Relaxed crystal structures

TiGeNOF9 (P213), relaxed in r2SCAN:
{"group": "P2_13", "cell": {"a": 8.994}, "sites": [["Ge", "4a", 0.0372, 0.0372, 0.0372], ["Ti", "4a", 0.5535, 0.5535, 0.5535], ["N", "4a", 0.3264, 0.3264, 0.3264], ["O", "4a", 0.2576, 0.2576, 0.2576], ["F", "12b", -0.0093, 0.2269, 0.1142], ["F", "12b", 0.0954, 0.8604, 0.9793], ["F", "12b", 0.6043, 0.3684, 0.5186]]}

TiGeNOF9 (P212121), relaxed in r2SCAN:
{"group": "P2_12_12_1", "cell": {"a": 8.655, "b": 8.878, "c": 9.134}, "sites": [["Ti", "4a", 0.0218, 0.0736, 0.0397], ["Ge", "4a", 0.064, 0.9839, 0.4373], ["N", "4a", 0.1589, 0.3682, 0.7079], ["O", "4a", 0.1717, 0.248, 0.714], ["F", "4a", 0.012, 0.2933, 0.1158], ["F", "4a", 0.0252, 0.9499, 0.6234], ["F", "4a", 0.0391, 0.888, 0.9733], ["F", "4a", 0.0423, 0.6484, 0.628], ["F", "4a", 0.114, 0.0039, 0.235], ["F", "4a", 0.1177, 0.5635, 0.0974], ["F", "4a", 0.1585, 0.1545, 0.4645], ["F", "4a", 0.1654, 0.5492, 0.3869], ["F", "4a", 0.2435, 0.116, 0.9664]]}

TiGeF8 (R-3), relaxed in r2SCAN:
{"group": "R-3", "cell": {"a": 9.911, "c": 13.431}, "sites": [["Ti", "9e", 0.5, 0, 0], ["Ge", "9d", 0.5, 0, 0.5], ["F", "18f", 0.1853, 0.1486, 0.0928], ["F", "18f", 0.6711, 0.149, 0.0839], ["F", "18f", 0.1539, 0.6418, 0.0732], ["F", "18f", 0.6663, 0.645, 0.0878]]}

TiGeF6 (R-3), relaxed in r2SCAN:
{"group": "R-3", "cell": {"a": 19.985, "c": 7.252}, "sites": [["Ti", "18f", 0.2369, 0.1959, 0.3305], ["Ge", "18f", 0.2247, 0.0178, 0.1564], ["F", "18f", 0.2078, 0.1042, 0.1594], ["F", "18f", 0.2004, 0.2289, 1.1067], ["F", "18f", 0.335, 0.2437, 0.17], ["F", "18f", 0.2727, 0.2874, 0.4383], ["F", "18f", 0.2806, 0.1579, 0.4746], ["F", "18f", 0.1435, 0.1501, 0.4245]]}

AlTiGeF9 (F23), relaxed in r2SCAN:
{"group": "F23", "cell": {"a": 14.455}, "sites": [["Al", "16e", 0.1285, 0.1285, 0.1285], ["Ge", "16e", 0.8749, 0.8749, 0.8749], ["Ti", "16e", 0.383, 0.383, 0.383], ["F", "48h", 0.1412, 0.1031, 0.0031], ["F", "48h", 0.1056, 0.1489, 0.2466], ["F", "48h", 0.1519, 0.1033, 0.4989]]}

Ti2Ge3SiF18 (P-1), relaxed in r2SCAN:
{"group": "P-1", "cell": {"a": 11.602, "b": 11.515, "c": 11.969, "alpha": 116.51, "beta": 116.9, "gamma": 114.67}, "sites": [["Si", "2i", 0.5304, 0.2563, 0.0964], ["Ti", "2i", 0.1392, 0.5664, 0.2883], ["Ti", "2i", 0.2987, 0.1455, 0.5795], ["Ge", "2i", 0.3934, 0.9737, 0.1377], ["Ge", "2i", 0.1373, 0.373, 0.9443], ["Ge", "2i", 0.9654, 0.1682, 0.4108], ["F", "2i", 0.3329, 0.0315, 0.0022], ["F", "2i", 0.3174, 0.1337, 0.8691], ["F", "2i", 0.4967, 0.0743, 0.9282], ["F", "2i", 0.6906, 0.4266, 0.1435], ["F", "2i", 0.696, 0.3112, 0.2725], ["F", "2i", 0.5198, 0.3822, 0.2145], ["F", "2i", 0.0566, 0.3644, 0.0522], ["F", "2i", 0.0634, 0.073, 0.3836], ["F", "2i", 0.8723, 0.299, 0.1261], ["F", "2i", 0.1462, 0.8936, 0.3139], ["F", "2i", 0.9306, 0.5108, 0.084], ["F", "2i", 0.0707, 0.9118, 0.4902], ["F", "2i", 0.1573, 0.7108, 0.456], ["F", "2i", 0.4606, 0.1529, 0.7153], ["F", "2i", 0.3316, 0.7672, 0.3662], ["F", "2i", 0.3529, 0.319, 0.7663], ["F", "2i", 0.2724, 0.5532, 0.4186], ["F", "2i", 0.4535, 0.3055, 0.6011]]}

HfTi2Ge3F18 (P-1), relaxed in r2SCAN:
{"group": "P-1", "cell": {"a": 11.877, "b": 11.892, "c": 11.807, "alpha": 116.11, "beta": 115.45, "gamma": 116.23}, "sites": [["Hf", "2i", 0.5737, 0.2965, 0.143], ["Ti", "2i", 0.1337, 0.5692, 0.2876], ["Ti", "2i", 0.2881, 0.1317, 0.5663], ["Ge", "2i", 0.376, 0.9438, 0.1426], ["Ge", "2i", 0.1431, 0.3874, 0.9536], ["Ge", "2i", 0.9624, 0.1482, 0.3925], ["F", "2i", 0.3694, 0.0578, 0.0675], ["F", "2i", 0.2975, 0.126, 0.8737], ["F", "2i", 0.509, 0.0794, 0.9231], ["F", "2i", 0.7315, 0.4745, 0.1626], ["F", "2i", 0.7702, 0.3555, 0.3318], ["F", "2i", 0.5892, 0.463, 0.3042], ["F", "2i", 0.0536, 0.3671, 0.0544], ["F", "2i", 0.0603, 0.0586, 0.3715], ["F", "2i", 0.878, 0.3087, 0.1336], ["F", "2i", 0.1288, 0.8727, 0.3046], ["F", "2i", 0.9241, 0.5021, 0.0748], ["F", "2i", 0.0767, 0.927, 0.5053], ["F", "2i", 0.1525, 0.7154, 0.4516], ["F", "2i", 0.4475, 0.1457, 0.708], ["F", "2i", 0.3123, 0.7532, 0.345], ["F", "2i", 0.3551, 0.3162, 0.7576], ["F", "2i", 0.2754, 0.5743, 0.4314], ["F", "2i", 0.4295, 0.2667, 0.5646]]}

TiGe2F9 (P-1), relaxed in r2SCAN:
{"group": "P-1", "cell": {"a": 11.684, "b": 11.668, "c": 11.967, "alpha": 116.6, "beta": 116.44, "gamma": 115.16}, "sites": [["Ge", "2i", 0.5473, 0.2707, 0.1123], ["Ti", "2i", 0.1407, 0.5695, 0.2893], ["Ti", "2i", 0.2979, 0.1438, 0.5791], ["Ge", "2i", 0.3874, 0.9657, 0.1385], ["Ge", "2i", 0.1374, 0.3769, 0.9449], ["Ge", "2i", 0.963, 0.1601, 0.4038], ["F", "2i", 0.3418, 0.0387, 0.0193], ["F", "2i", 0.315, 0.1385, 0.8736], ["F", "2i", 0.4987, 0.0744, 0.9248], ["F", "2i", 0.7126, 0.4485, 0.155], ["F", "2i", 0.7241, 0.3257, 0.2945], ["F", "2i", 0.5466, 0.4124, 0.2482], ["F", "2i", 0.0558, 0.3657, 0.052], ["F", "2i", 0.0637, 0.0694, 0.3821], ["F", "2i", 0.876, 0.3029, 0.1292], ["F", "2i", 0.1443, 0.8901, 0.3141], ["F", "2i", 0.9306, 0.5091, 0.0824], ["F", "2i", 0.0728, 0.9158, 0.4947], ["F", "2i", 0.1595, 0.7143, 0.4564], ["F", "2i", 0.4593, 0.1536, 0.7165], ["F", "2i", 0.3295, 0.7661, 0.362], ["F", "2i", 0.3547, 0.3194, 0.7668], ["F", "2i", 0.2771, 0.5623, 0.423], ["F", "2i", 0.4512, 0.2991, 0.5974]]}

NaTi2Ge2NOF18 (P21), relaxed in r2SCAN:
{"group": "P2_1", "cell": {"a": 8.953, "b": 8.51, "c": 8.95, "beta": 89.22}, "sites": [["Ti", "2a", 0.0423, 0.0218, 0.8252], ["Ti", "2a", 0.4577, 0.976, 0.3411], ["Ge", "2a", 0.4469, 0.0611, 0.7422], ["Ge", "2a", 0.0539, 0.9447, 0.2366], ["N", "2a", 0.7023, 0.1614, 0.115], ["O", "2a", 0.7162, 0.1697, 0.9957], ["Na", "2a", 0.798, 0.8519, 0.5726], ["F", "2a", 0.1177, 0.0135, 0.0459], ["F", "2a", 0.3914, 0.9675, 0.5614], ["F", "2a", 0.636, 0.0171, 0.7073], ["F", "2a", 0.868, 0.984, 0.189], ["F", "2a", 0.9735, 0.0383, 0.6421], ["F", "2a", 0.5097, 0.9757, 0.1509], ["F", "2a", 0.6383, 0.0201, 0.4072], ["F", "2a", 0.8727, 0.9471, 0.8968], ["F", "2a", 0.2412, 0.1152, 0.7573], ["F", "2a", 0.2539, 0.8879, 0.2736], ["F", "2a", 0.0909, 0.1301, 0.3124], ["F", "2a", 0.4141, 0.884, 0.8367], ["F", "2a", 0.4704, 0.1706, 0.9039], ["F", "2a", -0.0002, 0.8517, 0.4034], ["F", "2a", 0.3844, 0.1694, 0.3441], ["F", "2a", 0.1234, 0.8346, 0.7974], ["F", "2a", 0.969, 0.2459, 0.8619], ["F", "2a", 0.5227, 0.7481, 0.3685]]}

NaTi2Ge2NOF18 (P1), relaxed in r2SCAN:
{"group": "P1", "cell": {"a": 5.039, "b": 9.023, "c": 9.097, "alpha": 56.74, "beta": 81.98, "gamma": 73.25}, "sites": [["Ti", "1a", 0.638, 0.131, 0.186], ["Ti", "1a", 0.3515, 0.9209, 0.7779], ["Ge", "1a", 0.8585, 0.7172, 0.1507], ["Ge", "1a", 0.1276, 0.3287, 0.8177], ["Na", "1a", 0.5426, 0.3904, 0.3963], ["N", "1a", 0.3116, 0.6832, 0.5661], ["O", "1a", 0.1263, 0.746, 0.4858], ["F", "1a", 0.8594, 0.9279, 0.1427], ["F", "1a", 0.13, 0.1192, 0.8258], ["F", "1a", 0.8332, 0.2826, 0.9694], ["F", "1a", 0.1437, 0.7681, -0.0088], ["F", "1a", 0.3632, 0.1711, 1.0162], ["F", "1a", 0.6155, 0.8759, -0.0425], ["F", "1a", 0.4356, 0.3218, 0.1943], ["F", "1a", 0.5672, 0.7289, 0.7809], ["F", "1a", 0.926, 0.0926, 0.3038], ["F", "1a", 0.0762, 0.9579, 0.6522], ["F", "1a", 0.4963, -0.0395, 0.3681], ["F", "1a", 0.5021, 0.093, 0.6007], ["F", "1a", 0.8371, 0.5291, 0.1465], ["F", "1a", 0.1483, 0.5117, 0.8342], ["F", "1a", 0.1159, 0.5865, 0.3189], ["F", "1a", 0.8883, 0.4664, 0.6426], ["F", "1a", 0.5804, 0.689, 0.2983], ["F", "1a", 0.4149, 0.3579, 0.6746]]}

NaTi2Ge2NOF18 (P-1), relaxed in r2SCAN:
{"group": "P-1", "cell": {"a": 10.4, "b": 9.628, "c": 8.887, "alpha": 55.44, "beta": 89.74, "gamma": 74.49}, "sites": [["Ti", "2i", 0.3649, 0.0693, 0.2214], ["Ti", "2i", 0.8672, 0.0693, 0.2113], ["Ge", "2i", 0.4409, 0.6987, 0.1674], ["Ge", "2i", 0.9372, 0.7056, 0.1666], ["Na", "2i", 0.2938, 0.3294, 0.466], ["N", "2i", 0.2443, 0.5591, 0.6798], ["O", "2i", 0.2198, 0.6612, 0.5326], ["F", "2i", 0.3711, 0.919, 0.1257], ["F", "2i", 0.892, 0.9406, 0.091], ["F", "2i", 0.4367, 0.2074, 0.9865], ["F", "2i", 0.931, 0.244, 0.9794], ["F", "2i", 0.1825, 0.1981, 0.0504], ["F", "2i", 0.678, 0.1977, 0.0497], ["F", "2i", 0.3359, 0.2399, 0.2546], ["F", "2i", 0.8248, 0.2326, 0.254], ["F", "2i", 0.5368, -0.0519, 0.3372], ["F", "2i", 1.0377, -0.0344, 0.3222], ["F", "2i", 0.2994, 0.9252, 0.4115], ["F", "2i", 0.8071, 0.9049, 0.3943], ["F", "2i", 0.5176, 0.4998, 0.191], ["F", "2i", 0.9712, 0.4945, 0.2143], ["F", "2i", 0.0543, 0.6322, 0.3573], ["F", "2i", 0.5547, 0.6354, 0.3588], ["F", "2i", 0.3134, 0.6232, 0.2916], ["F", "2i", 0.797, 0.6861, 0.2847]]}
